Relaxed structures from a DFT study of these cases:
- the reaction Sc* + F* + HBr(g) → ScBr* + HF(g) at a top Sc atom (originally bonded to 5 F) on ScF3(100) at its fivefold site
- the reaction ScBr* + 2 F* → Sc vacancy + ScF2Br(g) at a top Sc atom (originally bonded to 5 F) on ScF3(100) at its fivefold site
- the reaction Sc* + 3 F* → Sc vacancy + ScF3(g) at a top Sc atom (originally bonded to 5 F) on ScF3(100) at its fivefold site
- the reaction Sc* + 3 F* + HBr(g) → Sc vacancy + ScF2Br(g) + HF(g) at a top Sc atom (originally bonded to 5 F) on ScF3(100) at its fivefold site
- the etch reaction ScF3(s) + HBr(g) → ScF2Br(g) + HF(g) of bulk ScF3 (Pm-3m)
- the reaction Sc* + F* + SiBr4(g) → ScBr* + SiFBr3(g) at a top Sc atom (originally bonded to 5 F) on ScF3(100) at its fivefold site
- the reaction Sc* + 3 F* + SiBr4(g) → Sc vacancy + ScF2Br(g) + SiFBr3(g) at a top Sc atom (originally bonded to 5 F) on ScF3(100) at its fivefold site
- a top Sc atom (originally bonded to 5 F) carrying 1 Br (the surface has 1 F fewer) on ScF3(100) at its fivefold site

They can include metastable forms and reference structures, such as a clean host or a free molecule. Learned potentials proposed many of the starting structures, and made any amorphous part.

A slab (1 Br, 89 F and 30 Sc atoms), relaxed in r2SCAN+rVV10 with the first 35 atoms held:
120
Lattice="12.7155 0 0 0 12.7155 0 0 0 32.5" pbc="T T F"
F 8.837 1.39 6.002
F 1.21 3.934 6.002
F 6.298 6.477 6
F 11.379 9.02 6.001
F 3.749 11.561 6.002
Sc 8.912 1.263 7.825
Sc 1.282 3.806 7.824
Sc 6.368 6.349 7.822
Sc 11.455 8.892 7.823
Sc 3.825 11.435 7.824
F 10.866 0.598 7.906
F 0.639 1.844 7.917
F 3.237 3.141 7.907
F 5.725 4.387 7.915
F 8.323 5.684 7.906
F 10.812 6.931 7.918
F 0.694 8.227 7.903
F 3.183 9.474 7.919
F 5.78 10.771 7.904
F 8.268 12.017 7.918
F 4.487 0.663 8.087
F 6.963 1.904 8.101
F 9.573 3.205 8.089
F 12.049 4.447 8.099
F 1.943 5.748 8.091
F 4.419 6.989 8.096
F 7.029 8.292 8.088
F 9.506 9.533 8.1
F 12.117 10.835 8.087
F 1.877 12.076 8.102
Sc 0.005 0.001 8.293
Sc 5.091 2.544 8.293
Sc 10.177 5.087 8.293
Sc 2.548 7.63 8.292
Sc 7.634 10.173 8.293
F 8.953 1.14 9.994
F 1.325 3.7 9.974
F 6.416 6.201 9.974
F 11.52 8.77 9.975
F 3.903 11.321 9.978
F 12.652 0.126 10.207
F 5.04 2.699 10.207
F 10.111 5.253 10.206
F 2.469 7.768 10.209
F 7.546 10.369 10.197
F 6.953 8.288 11.837
F 9.501 3.201 11.918
Sc 1.272 3.803 11.93
Sc 6.366 6.36 11.926
Sc 11.449 8.88 11.929
Sc 3.823 11.442 11.931
F 4.416 0.655 11.995
Sc 8.907 1.264 11.971
F 6.968 1.854 12.036
F 12.061 4.404 12.016
F 1.867 5.738 12.01
F 4.434 6.945 12
F 9.518 9.491 11.975
F 12.051 10.804 12.003
F 1.898 12.029 11.984
F 10.825 0.652 12.201
F 0.682 1.887 12.204
F 3.188 3.223 12.157
F 5.774 4.455 12.249
F 8.274 5.77 12.217
F 10.855 6.97 12.212
F 0.646 8.298 12.227
F 3.231 9.526 12.202
Sc 7.63 10.157 12.218
F 5.738 10.847 12.234
F 8.311 12.049 12.226
Sc 5.09 2.548 12.266
Sc 10.168 5.065 12.268
Sc 2.55 7.622 12.27
Sc 0.005 12.697 12.269
F 8.912 1.54 13.991
F 1.228 3.925 13.999
F 6.334 6.65 13.999
F 11.327 9.005 13.997
F 3.758 11.589 14.005
F 5.039 2.466 14.216
F 10.2 4.918 14.225
F 2.636 7.518 14.225
F 7.582 9.695 14.155
F 0.104 12.536 14.215
F 8.216 11.987 15.099
Sc 8.831 1.084 15.916
Sc 1.257 3.793 15.916
Sc 6.388 6.468 15.915
Sc 11.422 8.83 15.906
Sc 3.806 11.479 15.92
F 10.742 0.5 15.994
F 6.984 1.817 16.106
F 0.641 1.904 16.083
F 5.752 4.574 16.051
F 8.225 5.76 16.115
F 10.802 6.961 16.137
F 0.587 8.223 16.056
F 3.225 9.583 16.125
Sc 7.683 10.307 16.084
F 5.717 10.822 16.138
F 3.124 3.177 16.186
F 9.539 9.499 16.238
F 4.431 0.603 16.307
Sc 5.108 2.592 16.346
F 9.485 2.981 16.303
F 12.111 4.378 16.286
F 1.903 5.654 16.262
F 4.528 7.03 16.311
F 12.062 10.672 16.3
F 1.948 12.026 16.295
Sc 10.126 4.95 16.367
Sc 2.546 7.623 16.361
F 7.015 8.344 16.438
Sc 12.682 12.664 16.352
Br 8.259 12.033 18.034
F 12.617 0.106 18.171
F 5.157 2.741 18.167
F 10.063 5.122 18.186
F 2.443 7.758 18.182

A slab (1 Br, 89 F and 30 Sc atoms), relaxed in r2SCAN+rVV10 with the first 35 atoms held:
120
Lattice="12.7155 0 0 0 12.7155 0 0 0 32.5" pbc="T T F"
F 8.837 1.39 6.002
F 1.21 3.934 6.002
F 6.298 6.477 6
F 11.379 9.02 6.001
F 3.749 11.561 6.002
Sc 8.912 1.263 7.825
Sc 1.282 3.806 7.824
Sc 6.368 6.349 7.822
Sc 11.455 8.892 7.823
Sc 3.825 11.435 7.824
F 10.866 0.598 7.906
F 0.639 1.844 7.917
F 3.237 3.141 7.907
F 5.725 4.387 7.915
F 8.323 5.684 7.906
F 10.812 6.931 7.918
F 0.694 8.227 7.903
F 3.183 9.474 7.919
F 5.78 10.771 7.904
F 8.268 12.017 7.918
F 4.487 0.663 8.087
F 6.963 1.904 8.101
F 9.573 3.205 8.089
F 12.049 4.447 8.099
F 1.943 5.748 8.091
F 4.419 6.989 8.096
F 7.029 8.292 8.088
F 9.506 9.533 8.1
F 12.117 10.835 8.087
F 1.877 12.076 8.102
Sc 0.005 0.001 8.293
Sc 5.091 2.544 8.293
Sc 10.177 5.087 8.293
Sc 2.548 7.63 8.292
Sc 7.634 10.173 8.293
F 8.997 1.231 9.997
F 1.336 3.72 9.976
F 6.44 6.27 9.982
F 11.547 8.87 9.975
F 3.904 11.331 9.976
F 12.623 0.081 10.211
F 5.011 2.676 10.204
F 10.051 5.109 10.204
F 2.47 7.746 10.212
F 7.526 10.224 10.206
Sc 1.285 3.805 11.931
Sc 6.368 6.362 11.936
F 10.877 6.964 11.93
Sc 11.45 8.889 11.932
Sc 3.826 11.442 11.93
F 4.418 0.657 12.021
Sc 8.914 1.263 11.975
F 6.985 1.886 12.002
F 12.061 4.388 12.024
F 1.862 5.74 12.043
F 4.438 6.952 12.014
F 9.525 9.48 12.021
F 1.893 12.021 11.959
F 8.33 12.047 12.013
F 6.963 8.286 12.081
F 12.032 10.812 12.143
F 10.844 0.693 12.225
F 0.707 1.886 12.15
F 3.197 3.234 12.189
F 9.511 3.202 12.17
F 5.776 4.451 12.171
Sc 10.185 5.096 12.235
F 8.285 5.765 12.216
F 0.654 8.318 12.224
F 3.239 9.522 12.189
F 5.737 10.855 12.226
Sc 5.101 2.547 12.266
Sc 2.55 7.628 12.277
Sc 7.643 10.183 12.274
Sc 0.015 12.707 12.275
F 8.734 1.09 13.998
F 1.193 3.875 14.007
F 6.311 6.455 14.011
F 11.292 8.735 14.014
F 3.712 11.569 13.997
F 5.121 2.499 14.217
F 10.392 5.491 14.177
F 2.61 7.523 14.236
F 7.746 10.213 14.233
F 0.176 12.643 14.223
F 9.557 3.28 15.115
Sc 8.978 1.455 15.926
Sc 1.282 3.79 15.923
Sc 6.376 6.434 15.927
Sc 11.4 8.793 15.934
Sc 3.816 11.474 15.914
F 10.843 0.731 15.97
F 3.156 3.207 16.105
Sc 10.137 4.94 16.106
F 0.566 8.19 16.125
F 3.199 9.582 16.133
F 12.061 10.67 16.124
F 5.698 10.863 16.12
F 4.456 0.614 16.234
F 0.68 1.929 16.246
F 7.075 2.003 16.169
F 12.098 4.432 16.222
F 5.763 4.555 16.166
F 8.269 5.744 16.188
F 7.026 8.286 16.199
F 1.894 5.65 16.283
F 4.52 7.012 16.294
F 9.585 9.493 16.289
F 1.965 12.056 16.334
F 8.363 12.254 16.279
Sc 5.125 2.58 16.359
Sc 2.544 7.627 16.375
Sc 7.675 10.303 16.378
Sc 12.699 12.662 16.351
F 10.783 6.911 16.454
Br 9.609 3.191 18.05
F 5.038 2.636 18.184
F 2.47 7.719 18.2
F 7.568 10.237 18.201
F 12.521 12.62 18.169

A slab (1 Br, 89 F and 30 Sc atoms), relaxed in r2SCAN+rVV10 with the first 35 atoms held:
120
Lattice="12.7155 0 0 0 12.7155 0 0 0 32.5" pbc="T T F"
F 8.837 1.39 6.002
F 1.21 3.934 6.002
F 6.298 6.477 6
F 11.379 9.02 6.001
F 3.749 11.561 6.002
Sc 8.912 1.263 7.825
Sc 1.282 3.806 7.824
Sc 6.368 6.349 7.822
Sc 11.455 8.892 7.823
Sc 3.825 11.435 7.824
F 10.866 0.598 7.906
F 0.639 1.844 7.917
F 3.237 3.141 7.907
F 5.725 4.387 7.915
F 8.323 5.684 7.906
F 10.812 6.931 7.918
F 0.694 8.227 7.903
F 3.183 9.474 7.919
F 5.78 10.771 7.904
F 8.268 12.017 7.918
F 4.487 0.663 8.087
F 6.963 1.904 8.101
F 9.573 3.205 8.089
F 12.049 4.447 8.099
F 1.943 5.748 8.091
F 4.419 6.989 8.096
F 7.029 8.292 8.088
F 9.506 9.533 8.1
F 12.117 10.835 8.087
F 1.877 12.076 8.102
Sc 0.005 0.001 8.293
Sc 5.091 2.544 8.293
Sc 10.177 5.087 8.293
Sc 2.548 7.63 8.292
Sc 7.634 10.173 8.293
F 9.006 1.148 9.991
F 1.341 3.702 9.982
F 6.44 6.217 9.976
F 11.52 8.787 9.971
F 3.902 11.347 9.97
F 12.613 0.14 10.211
F 5.029 2.677 10.207
F 10.023 5.227 10.2
F 2.47 7.751 10.205
F 7.563 10.312 10.207
F 12.056 4.447 11.828
Sc 8.898 1.264 11.945
F 6.984 1.9 11.892
Sc 6.38 6.344 11.928
Sc 11.463 8.893 11.925
Sc 3.82 11.434 11.921
Sc 1.262 3.809 11.956
F 1.94 5.716 12.039
F 4.469 6.991 11.979
F 7.013 8.258 11.982
F 9.543 9.534 12.012
F 12.084 10.81 11.985
F 1.906 12.073 11.974
F 4.453 0.639 12.057
F 3.185 3.16 12.117
F 9.543 3.172 12.057
F 0.652 1.894 12.212
Sc 5.096 2.538 12.247
F 5.723 4.45 12.234
F 8.27 5.706 12.238
F 10.819 6.998 12.169
F 0.648 8.259 12.206
F 3.195 9.537 12.154
F 5.724 10.809 12.196
F 8.278 12.074 12.215
F 10.796 0.637 12.293
Sc 10.198 5.078 12.253
Sc 2.565 7.617 12.262
Sc 7.638 10.16 12.264
Sc 0.004 12.707 12.274
F 8.67 1.414 14.022
F 0.898 4.017 13.96
F 6.309 6.489 14.002
F 11.409 9.021 13.994
F 3.738 11.533 13.994
F 5.481 2.34 14.214
F 10.35 5.025 14.205
F 2.698 7.575 14.209
F 7.647 10.008 14.217
F 0.115 12.508 14.221
F 3.167 3.244 14.766
Sc 1.453 3.758 15.849
Sc 8.989 1.24 15.912
Sc 6.429 6.338 15.909
Sc 11.501 8.889 15.909
Sc 3.842 11.444 15.904
F 0.832 1.855 15.976
Sc 4.616 2.702 16.021
F 8.389 12.062 15.986
F 10.833 0.606 16.057
F 4.204 0.717 16.137
F 9.68 3.085 16.101
F 5.545 4.51 16.089
F 2.068 5.641 16.126
F 8.267 5.615 16.079
F 0.669 8.265 16.064
F 3.319 9.554 16.124
F 10.91 7.006 16.171
F 9.625 9.473 16.242
F 5.739 10.932 16.154
F 12.291 4.37 16.339
Sc 10.323 5.028 16.34
F 4.601 7.008 16.319
Sc 2.62 7.603 16.346
F 7.059 8.18 16.286
Sc 7.681 10.159 16.349
F 12.103 10.732 16.332
F 1.98 11.925 16.365
Sc 0.074 12.692 16.359
F 3.04 3.204 17.16
Br 6.896 1.914 17.381
F 12.674 0.214 18.169
F 10.106 5.078 18.154
F 2.494 7.69 18.17
F 7.65 10.316 18.171

A slab (1 Br, 89 F and 30 Sc atoms), relaxed in r2SCAN+rVV10 with the first 35 atoms held:
120
Lattice="12.7155 0 0 0 12.7155 0 0 0 32.5" pbc="T T F"
F 8.837 1.39 6.002
F 1.21 3.934 6.002
F 6.298 6.477 6
F 11.379 9.02 6.001
F 3.749 11.561 6.002
Sc 8.912 1.263 7.825
Sc 1.282 3.806 7.824
Sc 6.368 6.349 7.822
Sc 11.455 8.892 7.823
Sc 3.825 11.435 7.824
F 10.866 0.598 7.906
F 0.639 1.844 7.917
F 3.237 3.141 7.907
F 5.725 4.387 7.915
F 8.323 5.684 7.906
F 10.812 6.931 7.918
F 0.694 8.227 7.903
F 3.183 9.474 7.919
F 5.78 10.771 7.904
F 8.268 12.017 7.918
F 4.487 0.663 8.087
F 6.963 1.904 8.101
F 9.573 3.205 8.089
F 12.049 4.447 8.099
F 1.943 5.748 8.091
F 4.419 6.989 8.096
F 7.029 8.292 8.088
F 9.506 9.533 8.1
F 12.117 10.835 8.087
F 1.877 12.076 8.102
Sc 0.005 0.001 8.293
Sc 5.091 2.544 8.293
Sc 10.177 5.087 8.293
Sc 2.548 7.63 8.292
Sc 7.634 10.173 8.293
F 8.909 1.184 9.986
F 1.335 3.681 9.974
F 6.421 6.243 9.973
F 11.499 8.826 9.978
F 3.827 11.357 9.985
F 12.704 0.105 10.214
F 5.036 2.659 10.213
F 10.078 5.197 10.207
F 2.473 7.761 10.206
F 7.691 10.289 10.201
Sc 8.909 1.258 11.946
Sc 1.273 3.813 11.925
Sc 6.359 6.357 11.927
Sc 11.443 8.898 11.933
F 5.723 10.709 11.933
F 4.496 0.635 12.039
F 10.796 0.565 12.012
F 12.088 4.498 11.977
F 1.967 5.701 11.992
F 4.465 7.064 12.009
F 7.088 8.233 11.99
Sc 3.836 11.433 11.961
F 7.019 1.961 12.101
F 9.593 3.161 12.061
F 10.742 7.02 12.142
F 9.563 9.612 12.085
F 12.166 10.789 12.084
F 1.925 12.142 12.061
F 0.596 1.923 12.223
F 3.151 3.131 12.214
F 5.66 4.48 12.17
F 8.234 5.65 12.216
F 0.601 8.192 12.175
F 3.094 9.564 12.22
F 8.2 12.104 12.234
Sc 0.001 0.001 12.261
Sc 5.088 2.545 12.279
Sc 10.171 5.086 12.265
Sc 2.539 7.629 12.268
Sc 7.621 10.166 12.261
F 9.041 1.309 14.031
F 1.156 3.944 13.996
F 6.275 6.489 13.996
F 11.394 8.964 14.006
F 4.225 11.404 13.967
F 12.303 0.091 14.235
F 5.157 2.533 14.235
F 10.287 5.077 14.219
F 2.527 7.472 14.218
F 7.502 10.043 14.216
F 1.939 12.058 14.772
Sc 8.805 1.297 15.947
Sc 1.23 3.826 15.907
Sc 6.31 6.392 15.915
Sc 11.379 8.928 15.919
Sc 3.645 11.499 15.856
F 8.151 12.141 15.942
F 3.022 9.6 16.001
Sc 0.48 12.543 16.04
F 4.282 0.664 16.12
F 0.874 1.827 16.12
F 9.399 3.188 16.088
F 3.129 3.309 16.096
F 8.198 5.782 16.097
F 5.74 4.511 16.207
F 4.437 6.978 16.226
F 10.757 7.066 16.197
F 0.501 8.207 16.173
F 9.546 9.626 16.183
F 12.296 10.726 16.175
F 6.981 1.88 16.318
F 12.064 4.306 16.286
F 1.792 5.675 16.298
F 6.92 8.238 16.333
F 5.518 10.847 16.307
Sc 5.022 2.565 16.371
Sc 10.127 5.093 16.352
Sc 2.48 7.647 16.354
Sc 7.495 10.226 16.353
F 2.05 12.015 17.17
Br 10.898 0.596 17.389
F 4.915 2.58 18.197
F 10.064 5.088 18.179
F 2.505 7.772 18.179
F 7.683 10.387 18.163

A molecule (1 Br, 2 F and 1 Sc atoms), relaxed in r2SCAN+rVV10:
4
pbc="F F F"
Sc -0.082 -0.105 -0.031
F 0.017 -0.947 -1.649
F -1.34 -0.713 1.146
Br 1.405 1.765 0.535

A slab (87 F and 29 Sc atoms), relaxed in r2SCAN+rVV10 with the first 35 atoms held:
116
Lattice="12.7155 0 0 0 12.7155 0 0 0 32.5" pbc="T T F"
F 8.837 1.39 6.002
F 1.21 3.934 6.002
F 6.298 6.477 6
F 11.379 9.02 6.001
F 3.749 11.561 6.002
Sc 8.912 1.263 7.825
Sc 1.282 3.806 7.824
Sc 6.368 6.349 7.822
Sc 11.455 8.892 7.823
Sc 3.825 11.435 7.824
F 10.866 0.598 7.906
F 0.639 1.844 7.917
F 3.237 3.141 7.907
F 5.725 4.387 7.915
F 8.323 5.684 7.906
F 10.812 6.931 7.918
F 0.694 8.227 7.903
F 3.183 9.474 7.919
F 5.78 10.771 7.904
F 8.268 12.017 7.918
F 4.487 0.663 8.087
F 6.963 1.904 8.101
F 9.573 3.205 8.089
F 12.049 4.447 8.099
F 1.943 5.748 8.091
F 4.419 6.989 8.096
F 7.029 8.292 8.088
F 9.506 9.533 8.1
F 12.117 10.835 8.087
F 1.877 12.076 8.102
Sc 0.005 0.001 8.293
Sc 5.091 2.544 8.293
Sc 10.177 5.087 8.293
Sc 2.548 7.63 8.292
Sc 7.634 10.173 8.293
F 9.059 1.114 9.987
F 1.361 3.71 10.01
F 6.449 6.238 9.97
F 11.552 8.753 9.982
F 3.918 11.372 9.976
F 12.565 0.146 10.207
F 4.903 2.694 10.192
F 10.111 5.231 10.218
F 2.372 7.759 10.194
F 7.528 10.342 10.196
F 6.97 1.829 11.674
F 9.51 9.484 11.795
Sc 8.9 1.25 11.95
Sc 6.338 6.354 11.932
F 4.399 6.937 11.887
Sc 11.429 8.894 11.929
Sc 3.82 11.438 11.947
F 1.887 12.053 11.878
F 9.514 3.18 12.02
Sc 1.308 3.804 11.984
F 12.074 4.421 12.048
F 1.878 5.739 12.047
F 6.932 8.284 11.968
F 12.038 10.82 12.018
F 4.44 0.651 12.097
F 5.789 4.427 12.145
F 3.242 9.518 12.081
F 0.675 1.89 12.184
Sc 5.144 2.529 12.206
F 8.268 5.759 12.24
Sc 2.535 7.639 12.243
Sc 7.641 10.143 12.217
F 5.77 10.892 12.175
F 8.319 12.038 12.248
Sc 0.015 12.708 12.25
F 10.812 0.661 12.35
F 3.236 3.193 12.286
Sc 10.17 5.068 12.263
F 10.832 6.983 12.278
F 0.611 8.307 12.256
F 8.387 1.457 13.92
F 1.263 3.895 14.026
F 6.084 6.525 13.953
F 11.174 9.151 14.012
F 3.611 11.498 13.976
F 5.765 2.333 14.089
F 8.111 9.758 14.126
F 2.589 7.695 14.185
F 0.296 12.515 14.199
F 10.227 4.908 14.251
F 5.739 10.218 14.804
Sc 6.98 1.256 15.334
F 8.287 6.239 15.599
F 7.767 12.113 15.646
F 5.235 0.293 15.723
F 0.35 1.968 15.805
Sc 4.285 11.227 15.832
Sc 6.264 6.476 15.908
Sc 11.344 9.264 15.92
Sc 1.001 3.933 15.985
F 1.595 5.86 15.996
F 0.484 8.579 16.014
Sc 7.406 10.161 15.982
Sc 10.054 5.519 16.219
F 4.37 7.069 16.227
F 3.231 9.598 16.201
F 12.098 11.07 16.215
Sc 0.614 0.04 16.263
Sc 2.412 7.701 16.311
F 11.861 4.595 16.407
F 10.778 7.388 16.392
F 9.444 9.842 16.432
F 2.527 12.221 16.357
F 6.072 4.768 16.519
F 6.948 8.309 16.565
F 7.676 2.242 16.683
F 2.347 3.326 17.063
F 5.854 10.823 17.141
F 9.402 4.912 17.799
F 0.136 0.259 18.007
F 2.19 7.709 18.129

A slab (87 F and 29 Sc atoms), relaxed in r2SCAN+rVV10 with the first 35 atoms held:
116
Lattice="12.7155 0 0 0 12.7155 0 0 0 32.5" pbc="T T F"
F 8.837 1.39 6.002
F 1.21 3.934 6.002
F 6.298 6.477 6
F 11.379 9.02 6.001
F 3.749 11.561 6.002
Sc 8.912 1.263 7.825
Sc 1.282 3.806 7.824
Sc 6.368 6.349 7.822
Sc 11.455 8.892 7.823
Sc 3.825 11.435 7.824
F 10.866 0.598 7.906
F 0.639 1.844 7.917
F 3.237 3.141 7.907
F 5.725 4.387 7.915
F 8.323 5.684 7.906
F 10.812 6.931 7.918
F 0.694 8.227 7.903
F 3.183 9.474 7.919
F 5.78 10.771 7.904
F 8.268 12.017 7.918
F 4.487 0.663 8.087
F 6.963 1.904 8.101
F 9.573 3.205 8.089
F 12.049 4.447 8.099
F 1.943 5.748 8.091
F 4.419 6.989 8.096
F 7.029 8.292 8.088
F 9.506 9.533 8.1
F 12.117 10.835 8.087
F 1.877 12.076 8.102
Sc 0.005 0.001 8.293
Sc 5.091 2.544 8.293
Sc 10.177 5.087 8.293
Sc 2.548 7.63 8.292
Sc 7.634 10.173 8.293
F 8.825 1.16 9.982
F 1.289 3.783 10.021
F 6.359 6.256 9.974
F 11.426 8.819 10.014
F 3.766 11.401 9.989
F 0.163 0.006 10.203
F 5.125 2.683 10.202
F 10.148 5.211 10.206
F 2.577 7.703 10.211
F 7.691 10.287 10.204
F 10.799 0.495 11.747
Sc 6.34 6.355 11.93
F 5.703 10.739 11.919
F 4.499 0.653 11.953
Sc 8.921 1.227 11.953
F 9.6 3.128 11.965
Sc 1.274 3.824 12.012
F 0.621 8.179 11.965
F 7.081 8.228 11.962
Sc 11.444 8.869 11.995
Sc 3.823 11.47 11.95
F 0.568 1.925 12.122
F 3.17 3.135 12.086
F 12.074 4.517 12.136
F 8.216 5.641 12.086
F 4.46 7.074 12.119
F 12.137 10.78 12.134
Sc 12.7 0.008 12.223
F 7.035 1.943 12.203
Sc 5.097 2.552 12.242
F 5.664 4.481 12.187
Sc 10.138 5.051 12.238
F 1.969 5.731 12.189
F 10.701 6.99 12.25
F 3.116 9.604 12.155
F 9.559 9.623 12.171
Sc 7.603 10.149 12.234
Sc 2.532 7.671 12.281
F 1.927 12.146 12.324
F 8.2 12.066 12.271
F 9.421 1.104 13.943
F 6.352 6.452 14.012
F 11.775 8.78 14.02
F 4.219 11.586 13.995
F 12.092 0.219 14.105
F 1.275 3.772 14.053
F 4.97 2.534 14.189
F 9.864 4.846 14.196
F 2.488 7.894 14.236
F 7.15 10.021 14.174
F 9.408 8.938 14.871
Sc 10.449 0.045 15.308
F 12.099 5.015 15.617
F 8.787 11.657 15.64
F 5.854 0.572 15.703
F 11.386 10.996 15.753
Sc 6.223 6.261 15.924
Sc 11.228 9.014 15.909
Sc 4.631 11.701 15.89
Sc 1.26 4.307 16.002
Sc 8.012 9.82 16.02
F 3.074 3.378 16.124
F 5.631 4.395 16.113
F 3.471 10.038 16.139
Sc 4.772 2.323 16.244
Sc 10.171 5.279 16.156
F 8.151 5.72 16.162
F 4.464 7.169 16.153
F 1.896 6.166 16.311
F 0.497 8.722 16.319
F 3.545 0.542 16.429
Sc 2.544 8.13 16.357
F 7.05 8.084 16.403
F 10.74 7.161 16.533
F 6.245 10.734 16.604
F 10.705 1.218 16.657
F 9.631 9.57 17.203
F 0.63 3.345 17.412
F 10.06 4.148 17.562
F 5.399 2.293 17.957
F 2.689 8.2 18.174
